Relaxed crystal structures

Ca3Ni2Sn3 (Cmcm), relaxed in r2SCAN:
{"group": "Cmcm", "cell": {"a": 4.483, "b": 11.003, "c": 15.068}, "sites": [["Ca", "4c", 0, 0.1355, 0.25], ["Ca", "8f", 0, 0.4242, 0.1107], ["Ni", "8f", 0, 0.2873, 0.6003], ["Sn", "4c", 0, 0.8349, 0.25], ["Sn", "8f", 0, 0.1382, 0.0382]]}

ErNiSn (Pnma), relaxed in r2SCAN:
{"group": "Pnma", "cell": {"a": 7.034, "b": 4.427, "c": 7.593}, "sites": [["Er", "4c", -0.014, 0.25, 0.2038], ["Ni", "4c", 0.2002, 0.25, 0.5834], ["Sn", "4c", 0.3087, 0.25, 0.9118]]}

Nd3Ni2Sn7 (Cmmm), relaxed in r2SCAN:
{"group": "Cmmm", "cell": {"a": 4.594, "b": 27.435, "c": 4.577}, "sites": [["Nd", "2a", 0, 0, 0], ["Nd", "4j", 0, 0.3153, 0.5], ["Ni", "4i", 0, 0.1283, 0], ["Sn", "2c", 0.5, 0, 0.5], ["Sn", "4i", 0, 0.2185, 0], ["Sn", "4i", 0, 0.4097, 0], ["Sn", "4j", 0, 0.09, 0.5]]}

CaNi4Sn2 (I4/mcm), relaxed in r2SCAN:
{"group": "I4/mcm", "cell": {"a": 7.648, "c": 7.78}, "sites": [["Ca", "4a", 0, 0, 0.25], ["Ni", "16l", 0.1389, 0.6389, 0.1648], ["Sn", "8h", 0.3411, 0.8411, 0]]}

Th3Ni3Sn4 (I-43d), relaxed in r2SCAN:
{"group": "I-43d", "cell": {"a": 9.661}, "sites": [["Th", "12a", 0.375, 0, 0.25], ["Ni", "12b", 0.875, 0, 0.25], ["Sn", "16c", 0.0766, 0.0766, 0.0766]]}

Tb2Ni2Sn (P4/mbm), relaxed in r2SCAN:
{"group": "P4/mbm", "cell": {"a": 7.332, "c": 3.674}, "sites": [["Tb", "4g", 0.1759, 0.6759, 0], ["Ni", "4h", 0.3814, 0.8814, 0.5], ["Sn", "2b", 0, 0, 0.5]]}

Hf5NiSn3 (P63/mcm), relaxed in r2SCAN:
{"group": "P6_3/mcm", "cell": {"a": 8.532, "c": 5.772}, "sites": [["Hf", "4d", "1/3", "2/3", 0], ["Hf", "6g", 0.2516, 0, 0.25], ["Ni", "2b", 0, 0, 0], ["Sn", "6g", 0.6068, 0, 0.25]]}
